Relaxed surfaces of ScGa3S6 (P31)

Miller indices refer to the conventional cell with roughly a = 6.6 Å, c = 17.8 Å. A slab's termination, or an adsorbate's site, needn't be the most stable one. Unless it was free, the lattice is the bulk crystal's, which may come from another functional.

A (10-10) slab (18 Ga, 36 S and 6 Sc atoms), relaxed in r2SCAN with the first 30 atoms held:
60
Lattice="6.6646 0 0 0 17.8459 0 0 0 26.8818" pbc="T T F"
S 0.871 11.863 11.206
Ga 5.512 6.522 11.349
Ga 0.951 3.618 11.424
S 5.582 15.188 11.351
Ga 1.2 15.428 11.399
S 1.347 17.728 11.399
S 5.562 2.663 11.516
S 5.531 8.834 11.495
Sc 5.487 17.843 11.552
S 1.037 5.894 11.672
S 4.306 5.831 13.151
Sc 2.141 11.894 13.222
Ga 2.305 0.573 13.344
S 2.168 2.886 13.288
Ga 4.379 3.531 13.278
S 4.698 11.843 13.283
S 2.135 14.56 13.304
S 2.268 9.24 13.404
Ga 4.526 9.567 13.481
S 4.377 17.812 13.66
Ga 1.188 15.515 15.128
S 0.93 17.792 15.079
S 1.417 5.914 15.168
S 5.633 8.612 15.214
S 5.479 3.291 15.279
Sc 5.7 5.946 15.261
Ga 5.513 12.47 15.341
S 5.63 14.783 15.251
Ga 1.085 9.48 15.357
S 1.012 11.779 15.484
S 1.627 11.938 7.658
S 5.244 14.284 7.685
S 5.601 9.953 7.859
Ga 1.058 9.937 8.431
Sc 6.073 12.498 8.962
S 2.381 8.368 9.124
S 4.557 0.051 9.287
S 4.791 6.034 9.327
Ga 4.689 15.735 9.279
S 1.977 3.339 9.457
S 2.319 14.917 9.502
Sc 2.407 5.637 9.611
Ga 4.323 9.428 9.676
Ga 2.384 12.704 9.681
S 4.189 11.637 10.335
S 2.279 2.566 16.988
Ga 4.198 3.733 17.069
Ga 2.105 6.714 17.129
Ga 4.31 14.592 17.074
S 2.095 15.176 17.153
Sc 2.376 17.742 17.248
S 2.079 8.923 17.273
S 4.464 12.402 17.347
S 4.345 5.924 17.438
S 4.562 16.895 18.14
Ga 0.895 3.75 18.262
Ga 6.055 0.549 18.65
S 5.561 2.754 18.813
S 1.106 5.739 18.983
S 1.328 0.078 19.417

A (10-10) slab (18 Ga, 36 S and 6 Sc atoms), relaxed in r2SCAN with the first 20 atoms held:
60
Lattice="6.6646 0 0 0 17.8459 0 0 0 24.9645" pbc="T T F"
S 0.871 11.863 11.277
Ga 5.512 6.522 11.42
S 5.582 15.188 11.422
Ga 0.951 3.618 11.495
Ga 1.2 15.428 11.469
S 1.347 17.728 11.47
S 5.562 2.663 11.587
S 5.531 8.834 11.566
Sc 5.487 17.843 11.622
S 1.037 5.894 11.743
S 4.306 5.831 13.222
Ga 4.379 3.531 13.349
Sc 2.141 11.894 13.292
Ga 2.305 0.573 13.414
S 2.168 2.886 13.358
S 4.698 11.843 13.354
S 2.135 14.56 13.374
S 2.268 9.24 13.475
Ga 4.526 9.567 13.552
S 4.377 17.812 13.731
S 5.263 3.281 6.866
S 0.638 17.75 7.147
S 1.103 6.193 7.311
S 5.134 14.496 7.606
S 1.135 11.855 7.826
Ga 5.973 1.494 7.862
S 5.584 8.84 7.918
Ga 6.433 4.654 8.147
Ga 5.757 16.478 8.083
Ga 0.795 9.787 8.506
S 4.586 0.244 9.226
S 1.476 3.406 9.318
Sc 2.243 5.955 9.368
S 1.919 14.756 9.446
S 4.715 5.585 9.546
Ga 4.396 9.538 9.648
Ga 2.324 12.519 9.64
Sc 6.193 13.553 9.57
S 2.312 8.619 9.679
S 4.381 11.792 9.968
S 5.562 14.855 14.884
S 1.014 0.049 15.141
Ga 1.043 15.586 15.137
S 5.731 8.501 15.218
S 5.279 3.326 15.391
Sc 5.767 5.867 15.355
Ga 5.546 12.633 15.397
Ga 1.129 9.557 15.458
S 1.036 11.823 15.543
S 1.535 5.342 15.814
Sc 3.253 17.797 16.614
Ga 3.447 3.802 16.747
Ga 2.598 6.937 16.884
Ga 4.472 14.917 17.015
S 2.194 15.485 17.062
S 2.171 8.97 17.361
S 4.577 12.696 17.379
S 4.409 5.795 17.556
S 2.633 2.109 17.762
S 5.121 16.882 17.825

A (01-11) slab (18 Ga, 36 S and 6 Sc atoms), relaxed in r2SCAN with the first 25 atoms held:
60
Lattice="6.6646 0 0 -3.3323 18.756 0 0 0 25.7386" pbc="T T F"
Ga 4.379 3.339 10.82
S 2.25 15.614 10.89
Ga -2.132 15.857 10.862
S 2.168 2.728 11.027
Ga 1.085 9.639 10.967
S -1.032 8.769 11.098
Ga 2.305 0.545 11.792
S 4.203 12.405 11.776
S 1.417 6.188 11.884
Sc -0.964 6.247 11.963
S 4.377 0.064 12.28
S 5.479 3.727 12.797
S -1.197 15.617 12.942
S 2.199 9.613 12.983
S 0.93 0.482 13.636
Ga 2.179 7.367 13.555
Sc -1.191 13.055 13.684
S 1.366 13.025 13.758
S 4.369 6.87 14.056
Ga -2.145 17.087 14.384
Ga 4.283 4.628 14.521
Ga 1.194 10.921 14.647
S -1.065 10.586 14.674
S 2.297 16.428 14.726
S 2.23 3.747 14.902
S -1.187 7.903 7.378
S 2.018 13.538 7.719
S 1.058 4.861 8.021
S 1.236 17.446 8.05
S -1.601 11.326 8.302
Ga -0.758 6.055 8.389
Ga 1.325 15.36 8.762
Ga 4.676 9.198 9.066
S 2.349 9.385 9.102
Sc 2.815 11.996 9.344
S -0.992 14.722 9.258
S 5.518 2.015 9.369
Ga 0.72 3.191 9.382
S 4.362 5.5 9.933
Ga -0.948 12.606 10.071
S -1.98 18.068 10.132
Sc 2.133 18.053 10.2
S 0.948 11.935 10.977
S 1.002 7.364 15.463
Ga 2.258 14.245 15.612
Sc 2.307 1.205 15.776
S -2.298 13.391 15.999
Ga 1.303 5.286 16.388
S -1.23 17.424 16.412
S 5.67 4.44 16.452
Ga 4.355 11.051 16.531
Ga 0.969 16.84 16.507
S 4.579 0.667 16.645
S 2.095 10.574 16.631
Ga 6.018 2.282 16.956
Sc 2.872 8.122 17.187
S 1.186 14.876 17.508
S 1.266 1.895 17.839
S 4.794 9.395 17.988
S 2.45 5.918 18.167

A (11-20) slab (36 Ga, 72 S and 12 Sc atoms), relaxed in r2SCAN with the first 60 atoms held:
120
Lattice="11.5434 0 0 0 17.8459 0 0 0 26.3945" pbc="T T F"
S 7.91 5.914 10.782
S 4.038 11.843 10.842
S 3.633 5.831 10.923
Ga 7.692 15.515 10.863
S 0.193 17.728 10.886
S 7.444 17.792 10.948
Ga 3.759 3.531 10.997
S 11.228 11.863 10.957
Ga 0.067 15.428 10.959
Ga 11.407 3.618 11.106
Ga 7.717 9.48 11.112
Ga 3.988 9.567 11.099
S 0.062 5.894 11.277
S 7.717 11.779 11.258
S 3.948 17.812 11.329
S 5.813 8.612 12.047
Ga 1.996 0.573 12.091
S 1.85 2.886 12.111
Sc 5.895 5.946 12.053
Ga 9.547 6.522 12.092
Sc 1.793 11.894 12.067
S 1.828 14.56 12.141
S 5.828 14.783 12.08
S 9.609 15.188 12.059
S 9.674 2.663 12.212
S 5.712 3.291 12.179
S 9.637 8.834 12.209
S 1.993 9.24 12.162
Ga 5.772 12.47 12.216
Sc 9.627 17.843 12.28
S 2.139 5.914 14.115
S 9.81 11.843 14.174
Ga 1.92 15.515 14.195
S 5.965 17.728 14.218
Ga 9.531 3.531 14.329
S 9.404 5.831 14.256
S 5.456 11.863 14.289
Ga 5.838 15.428 14.291
S 1.672 17.792 14.281
Ga 5.635 3.618 14.438
Ga 1.946 9.48 14.444
Ga 9.76 9.567 14.432
S 5.833 5.894 14.61
S 1.946 11.779 14.591
S 9.72 17.812 14.661
Ga 7.767 0.573 15.423
S 7.621 2.886 15.443
Sc 0.123 5.946 15.385
Ga 3.775 6.522 15.425
S 0.041 8.612 15.379
Sc 7.565 11.894 15.399
S 0.057 14.783 15.412
S 3.838 15.188 15.391
S 3.902 2.663 15.544
S 11.484 3.291 15.512
S 3.865 8.834 15.541
S 7.765 9.24 15.494
Ga 0.001 12.47 15.549
S 7.6 14.56 15.474
Sc 3.856 17.843 15.612
S 9.713 4.991 6.947
S 5.921 12.928 6.935
S 9.566 0.747 7.37
S 1.978 6 7.358
S 6.053 17.301 7.431
S 9.814 11.897 7.532
S 2.101 17.731 7.452
Ga 9.627 2.969 7.83
S 5.718 5.926 7.769
S 1.903 11.683 7.783
Ga 5.86 14.968 7.862
Ga 2.096 15.726 8.164
Ga 5.805 3.872 8.387
Ga 1.762 9.597 8.364
Ga 9.805 9.865 8.392
Sc 11.474 5.522 8.543
S 11.428 8.406 8.473
Ga 7.749 0.512 8.62
Sc 7.468 12.132 8.629
Ga 3.683 6.371 8.678
S 0.09 14.813 8.714
S 7.689 9.373 8.801
Sc 4.07 0.018 8.934
S 3.949 2.704 8.862
S 3.771 8.78 8.898
Ga 0.121 12.49 8.876
S 7.925 14.644 8.87
S 0.145 3.051 8.991
S 7.586 2.801 9.096
S 3.942 15.077 9.171
S 4.111 11.85 17.393
S 0.914 17.303 17.388
Sc 10.109 0.138 17.48
S 8.088 5.53 17.563
S 3.606 5.889 17.568
Ga 7.718 15.527 17.575
S 7.557 17.817 17.578
Ga 3.933 3.579 17.691
S 11.176 12.141 17.694
Ga 11.358 3.524 17.791
Ga 3.936 9.531 17.813
Ga 7.747 9.464 17.792
Ga 0.163 14.542 17.847
S 4.321 0.2 18.007
S 0.104 5.849 17.992
S 7.76 11.802 17.951
Ga 9.642 6.838 18.23
Ga 5.842 12.901 18.243
Ga 2.287 0.823 18.313
Sc 5.918 5.901 18.524
S 9.811 15.614 18.559
S 5.839 8.575 18.692
Sc 1.925 11.962 18.655
S 9.959 2.18 18.781
S 1.939 2.971 18.768
S 9.586 8.886 18.927
S 6.01 14.916 18.943
S 5.606 3.601 19.132
S 2.176 9.554 19.122
S 1.869 14.307 19.252

A (10-11) slab (36 Ga, 72 S and 12 Sc atoms), relaxed in r2SCAN with the first 48 atoms held:
120
Lattice="13.3292 0 0 3.3323 18.756 0 0 0 25.9061" pbc="T T F"
Ga 5.512 3.267 11.44
Ga 12.176 3.267 11.44
S 4.344 8.773 11.5
S 11.009 8.773 11.5
Ga 5.637 15.749 11.507
Ga 12.302 15.749 11.507
S 1.037 2.571 11.554
S 7.701 2.571 11.554
Ga 2.181 9.475 11.577
Ga 8.845 9.475 11.577
S 7.71 15.074 11.621
S 14.374 15.074 11.621
S 2.297 11.703 12.203
S 8.962 11.703 12.203
S 5.501 17.967 12.165
S 12.165 17.967 12.165
S 5.531 5.423 12.29
S 12.196 5.423 12.29
Ga 4.52 12.437 12.311
Ga 11.185 12.437 12.311
Ga 7.712 18.584 12.355
Ga 14.376 18.584 12.355
S 4.306 2.055 12.942
S 10.971 2.055 12.942
S 7.535 8.393 12.947
S 14.2 8.393 12.947
S 4.262 14.618 12.964
S 10.927 14.618 12.964
S 5.582 11.513 14.109
S 12.247 11.513 14.109
S 2.268 5.221 14.231
S 8.932 5.221 14.231
Ga 7.865 11.726 14.228
Ga 14.529 11.726 14.228
S 8.812 17.74 14.184
S 15.476 17.74 14.184
Ga 4.526 5.508 14.405
Ga 11.191 5.508 14.405
S 1.417 1.514 14.886
S 8.081 1.514 14.886
S 4.698 7.735 14.917
S 11.363 7.735 14.917
Sc 2.141 7.803 14.875
Sc 8.806 7.803 14.875
S 8.011 13.914 14.936
S 14.676 13.914 14.936
Sc 5.7 1.515 14.984
Sc 12.365 1.515 14.984
S 4.387 10.632 7.389
S 11.051 10.601 7.397
S 1.215 2.25 7.69
S 8.726 13.574 8.303
S 15.378 13.588 8.293
S 8.572 0.861 8.574
Ga 3.803 12.405 8.576
Ga 10.476 12.383 8.579
S 2.166 0.702 8.718
S 12.223 7.022 8.791
S 5.54 7.067 8.774
S 4.895 3.438 9.336
Sc 12.099 9.727 9.343
Sc 5.422 9.75 9.342
S 11.327 3.38 9.417
S 14.706 9.442 9.404
S 8.024 9.488 9.411
Sc 8.951 3.016 9.48
Sc 2.493 3.093 9.525
S 11.412 15.645 9.47
S 4.731 15.665 9.474
Ga 7.579 7.322 9.58
Ga 14.252 7.279 9.605
Sc 9.037 15.648 9.724
Sc 15.68 15.655 9.716
S 8.984 5.737 10.044
S 2.338 5.727 10.162
S 5.378 12.127 10.262
S 12.049 12.105 10.264
S 8.864 18.286 10.396
S 15.513 18.305 10.379
Ga 7.644 0.407 10.539
Ga 0.926 0.421 10.643
Ga 4.371 6.625 10.715
Ga 11.007 6.607 10.713
Sc 5.493 14.023 15.097
Sc 12.149 14.125 15.115
S 5.595 16.608 15.597
S 5.612 4.118 15.796
S 12.27 4.098 15.781
S 8.559 10.254 15.846
S 12.181 16.521 15.846
S 1.92 10.269 15.85
Ga 14.175 17.424 16.032
Ga 1.153 4.639 16.173
Ga 7.763 4.776 16.18
Ga 7.682 17.441 16.171
Ga 9.168 1.944 16.683
Ga 5.888 8.162 16.746
Ga 12.596 8.167 16.732
S 4.418 0.823 17.027
Ga 2.181 1.561 16.999
S 14.401 6.947 17.011
S 7.737 6.991 17.044
Ga 15.655 13.933 17.01
S 11.015 0.767 17.094
S 4.447 13.387 17.144
Ga 8.83 14.03 17.092
S 11.011 13.446 17.155
Ga 4.217 17.194 17.221
Ga 13.918 11.04 17.535
Ga 7.248 10.993 17.567
S 15.521 16.229 17.565
S 8.722 16.197 17.732
S 2.138 3.653 17.852
S 8.784 3.734 17.861
S 5.46 9.797 18.089
S 12.146 9.829 18.051
Ga 11.47 15.806 18.267
S 1.126 0.172 18.468
S 7.7 12.779 18.638
S 14.346 12.881 18.553

A (01-12) slab (27 Ga, 54 S and 9 Sc atoms), relaxed in r2SCAN with the first 38 atoms held:
90
Lattice="6.6646 0 0 0 21.2538 0 0 0 29.6919" pbc="T T F"
Ga 0.951 1.995 12.08
Ga 1.085 9.053 12.198
S 4.306 4.791 12.328
S 4.203 11.934 12.265
S 4.262 19.015 12.296
S 5.633 8.246 12.549
S 5.467 15.338 12.561
S 5.562 1.243 12.675
Ga 4.52 17.131 13.574
Ga 4.379 2.929 13.683
Sc 5.474 13.055 13.94
S 2.168 2.392 14.042
S 1.417 5.956 13.976
Sc 5.7 6.033 14.037
S 1.366 13.045 14.019
S 2.297 16.583 14.075
S 1.347 20.098 14.087
S 2.199 9.548 14.152
Sc 5.487 20.277 14.153
Ga 2.305 0.481 15.345
Ga 2.179 7.527 15.286
Ga 1.2 18.167 15.336
Ga 1.194 11.242 15.422
Ga 2.181 14.69 15.406
S 5.582 17.94 15.427
S 5.479 3.814 15.494
S 5.6 10.925 15.535
S 4.377 0.143 15.941
S 4.369 7.176 15.898
S 4.344 14.187 15.902
Ga 4.283 5.13 16.926
Ga 4.417 12.187 17.044
S 0.93 0.896 17.142
S 0.871 15.069 17.111
S 0.974 7.926 17.174
S 2.3 11.381 17.396
S 2.135 18.473 17.407
S 2.23 4.378 17.522
S 1.405 15.438 7.2
S 1.391 1.348 7.424
S 1.95 11.718 8.067
Ga 1.377 13.763 8.625
Ga 0.653 21.223 8.937
S 4.695 2.829 9.025
S 1.875 19.142 9.026
Sc 2.192 16.666 9.051
S 4.729 16.868 9.113
S 5.414 6.405 9.151
S 5.075 9.936 9.21
S 5.208 20.611 9.178
Sc 2.36 2.484 9.297
S 5.707 13.46 9.257
Sc 2.81 10.73 10.034
Ga 5.437 4.47 10.272
Ga 5.443 18.723 10.261
Ga 4.564 15.025 10.444
Ga 4.731 8.012 10.458
S 2.353 8.235 10.53
Ga 5.72 11.614 10.563
S 2.31 14.669 10.636
S 1.02 18.299 10.736
S 2.037 0.513 10.853
S 0.988 3.968 10.941
S 0.957 11.273 11.64
Ga 1.071 20.242 18.336
Ga 1.111 6.096 18.504
S 5.54 19.556 18.592
Sc 2.188 16.246 18.662
Sc 2.276 2.109 18.946
S 5.55 5.375 18.925
Sc 2.292 9.143 19.028
S 5.503 12.773 19.004
S 4.704 16.264 19.16
S 4.721 8.981 19.549
Ga 6.031 3.401 19.833
S 4.548 1.785 19.922
Ga 5.894 10.749 19.858
Ga 4.352 20.673 20.245
S 2.084 21.003 20.202
S 1.973 7.012 20.34
S 2.27 13.871 20.318
Ga 5.664 18.039 20.328
Ga 4.478 14.405 20.425
S 1.23 3.188 20.842
S 1.134 17.248 20.811
S 1.111 10.364 20.884
Ga 0.789 15.126 21.373
Ga 0.033 8.015 21.667
S 4.822 19.301 21.948
S 5.659 14.334 22.327

A (2-1-11) slab (36 Ga, 72 S and 12 Sc atoms), relaxed in r2SCAN with the first 45 atoms held:
120
Lattice="11.5434 0 0 5.7717 18.1543 0 0 0 27.9196" pbc="T T F"
S 5.813 7.462 11.572
Ga 7.692 14.466 11.675
S 9.637 7.651 11.772
S 13.537 8.058 11.8
Ga 11.61 14.362 11.754
S 11.737 16.636 12.104
Sc 13.336 10.685 12.194
S 7.444 16.687 12.177
Ga 5.772 11.224 12.447
S 15.492 16.637 12.555
S 5.828 13.522 12.738
S 13.372 13.292 12.757
S 9.609 13.924 12.791
Ga 9.531 2.049 12.883
Ga 5.635 2.114 13.006
S 2.139 4.431 13.11
S 9.404 4.323 13.233
Ga 13.539 17.094 13.416
Sc 9.627 16.493 13.496
S 5.833 4.32 13.593
S 3.902 0.972 13.918
S 7.621 1.21 13.86
S 11.484 1.596 14.001
Ga 13.489 7.875 14.088
Ga 9.76 7.963 14.092
S 9.81 10.248 14.256
Sc 11.666 4.228 14.365
S 5.456 10.246 14.373
Ga 3.775 4.787 14.509
S 13.489 10.109 14.654
S 11.584 6.85 14.847
S 3.865 7.039 15.048
Ga 5.838 13.751 15.03
Ga 13.464 13.854 14.951
S 7.765 7.446 15.076
S 5.965 16.025 15.38
Sc 7.565 10.073 15.47
S 13.216 16.076 15.453
Ga 11.544 10.612 15.723
S 9.72 16.026 15.83
S 7.6 12.68 16.032
S 11.6 12.91 16.013
S 15.381 13.313 16.067
Ga 3.759 1.437 16.159
Ga 11.407 1.503 16.282
S 5.865 12.807 7.241
S 13.268 11.209 7.282
S 9.651 11.55 7.542
S 11.203 3.165 7.606
S 11.23 7.904 7.647
Ga 9.636 9.375 8.002
Sc 10.763 5.352 8.39
Ga 2.143 5.728 8.507
S 7.551 8.862 8.509
Ga 12.993 9.334 8.464
Ga 11.702 11.99 8.639
Ga 5.822 14.578 8.618
S 3.276 8.001 8.651
Sc 7.361 11.636 8.737
S 6.015 16.933 8.664
S 13.6 17.27 8.672
S 3.769 0.091 8.846
Ga 13.636 15.176 9.003
S 3.981 4.429 9.275
S 11.616 14.156 9.393
S 7.879 14.005 9.537
S 8.127 5.153 9.618
Ga 3.715 2.141 9.784
Ga 11.435 2.728 9.783
S 15.453 14.356 9.916
Ga 7.715 17.748 10.041
Sc 15.544 17.181 10.226
S 11.736 10.355 10.252
S 9.631 1.626 10.633
S 11.658 4.96 10.592
S 5.838 2.228 10.769
Ga 3.973 8.535 10.802
Ga 7.674 8.572 10.849
S 1.668 1.789 10.86
Sc 5.915 4.766 10.955
S 4.018 10.827 10.95
S 7.674 10.82 11.241
Ga 9.526 5.417 11.322
S 3.56 3.704 16.455
Ga 7.684 16.514 16.703
S 11.533 3.732 16.764
S 9.654 0.31 17.021
Sc 15.355 15.838 16.989
S 1.838 0.615 17.133
S 5.608 0.981 17.365
Ga 7.842 7.174 17.399
Ga 3.997 7.341 17.426
S 4.173 9.701 17.424
S 7.954 3.299 17.51
S 11.231 9.864 17.767
S 7.814 9.509 17.92
Sc 5.502 3.599 18.132
S 5.872 6.239 18.077
Ga 9.801 4.392 18.326
Ga 7.788 13.275 18.275
S 9.722 6.608 18.399
Ga 5.928 10.559 18.448
Ga 11.732 12.143 18.359
S 12.768 15.258 18.377
Sc 10.284 15.659 18.531
S 13.752 7.12 18.675
Sc 13.545 9.554 18.698
S 7.687 15.507 18.702
Ga 8.992 1.66 18.801
S 9.919 13.181 19.227
S 16.045 15.786 19.328
S 6.099 12.408 19.516
Ga 5.524 0.663 19.677
S 3.664 3.429 19.704
S 13.482 11.79 19.651
Ga 14.034 16.472 19.659
S 10.374 2.96 19.948
S 7.787 0.378 20.343
S 10.12 17.139 20.4
S 5.435 2.776 20.554

A (11-21) slab (36 Ga, 72 S and 12 Sc atoms), relaxed in r2SCAN with the first 49 atoms held:
120
Lattice="11.5434 0 0 -5.7717 18.1543 0 0 0 28.5851" pbc="T T F"
S 2.139 7.197 11.755
S -2.139 7.141 11.909
Sc -3.979 13.311 11.921
Ga 0.001 13.905 11.962
S 5.833 7.268 12.246
Ga 9.531 4.894 12.404
Ga 5.635 4.999 12.495
S 0.041 10.081 12.503
S 7.765 10.719 12.501
S 3.865 10.329 12.622
Ga 3.775 8.035 12.932
S 5.965 1.286 12.964
S 1.672 1.36 13.014
Sc 0.123 7.461 12.999
Ga -3.851 17.261 13.348
S 9.72 1.45 13.384
Ga 0.067 17.193 13.458
S 7.621 4.464 13.617
S -0.059 4.875 13.61
S 3.902 4.263 13.758
Ga 7.767 2.187 14.022
S 4.038 13.647 14.001
S -0.315 13.688 14.111
Sc 3.856 1.655 14.314
S -3.826 13.661 14.423
S -1.934 17.159 14.584
Ga 7.717 11.374 14.701
Ga 3.988 11.457 14.672
S 5.828 16.765 14.679
S 1.828 16.557 14.78
S 7.91 7.809 15.031
S 3.633 7.752 15.185
Sc 1.793 13.923 15.196
Ga 5.772 14.517 15.238
S 0.062 7.88 15.522
Ga 3.759 5.505 15.679
Ga -0.137 5.611 15.77
S 5.813 10.692 15.779
S 1.993 11.331 15.777
S -1.906 10.941 15.898
S 0.193 1.898 16.24
Ga -1.996 8.646 16.207
S 7.444 1.972 16.29
Sc 5.895 8.073 16.275
Ga 1.92 17.873 16.624
S 3.948 2.061 16.66
Ga 5.838 17.805 16.734
S 1.85 5.075 16.893
S 5.712 5.486 16.886
S -3.701 12.289 7.586
S 3.991 12.595 7.621
S 3.951 5.64 8.118
S 5.603 15.516 8.204
S 7.764 6.621 8.356
Ga 6.06 13.298 8.423
S 1.66 15.45 8.361
Ga 7.563 10.385 8.605
S -0.056 6.669 8.794
Ga 3.953 10.723 8.788
S 5.672 9.294 8.921
S 3.759 1.577 9.381
Ga 3.871 3.841 9.38
S -1.992 9.667 9.373
S 2.081 9.804 9.39
Sc 3.454 14.415 9.506
S 0.175 0.68 9.639
Sc 5.694 6.522 9.579
Ga -2.096 7.282 9.58
S 7.559 0.953 9.76
Ga 0.02 4.778 9.798
Ga 1.725 16.941 9.957
Ga 5.855 16.611 10.153
S 9.718 3.698 10.482
S 5.922 4.141 10.498
Ga 1.95 1.708 10.642
S 5.544 12.911 10.635
S 1.853 3.997 10.745
S -1.744 13.028 10.723
Sc 9.593 1.012 10.999
S 1.978 13.069 11.233
S 3.804 16.42 11.245
Ga -1.762 10.831 11.385
Ga 1.921 10.791 11.379
S -0.011 16.186 11.445
S -3.963 15.929 11.52
S 9.716 4.878 17.089
Ga 1.928 2.87 17.197
S -1.547 14.202 17.411
S 5.549 14.187 17.397
Sc 9.65 2.27 17.535
S 2.066 14.267 17.732
S -0.026 17.382 17.77
S 3.834 17.792 17.868
Ga -1.755 11.953 18.021
Ga 2.061 11.968 17.986
S -4.173 16.934 18.209
Sc -3.85 14.189 18.402
S -2.159 8.391 18.45
S 2.364 7.946 18.579
Ga 0.186 15.18 18.571
S 5.906 8.407 18.901
Ga -1.85 6.172 19.009
Ga 3.882 9.408 18.957
Ga 5.542 6.132 19.054
S 0.147 11.188 19.05
S 3.839 11.532 19.286
S -3.564 12.006 19.308
Ga 2.228 0.439 19.419
Sc 4.29 2.782 19.382
Sc 0.175 8.559 19.36
S 1.72 2.593 19.459
S 10.006 2.637 19.918
Ga 0.011 17.791 20.025
Ga 8.03 3.396 20.141
S 7.673 5.578 20.087
S 4.14 4.976 20.287
S -0.195 6.418 20.438
S 6.406 1.943 20.456
S 0.329 15.733 20.758
S 3.829 0.556 20.889
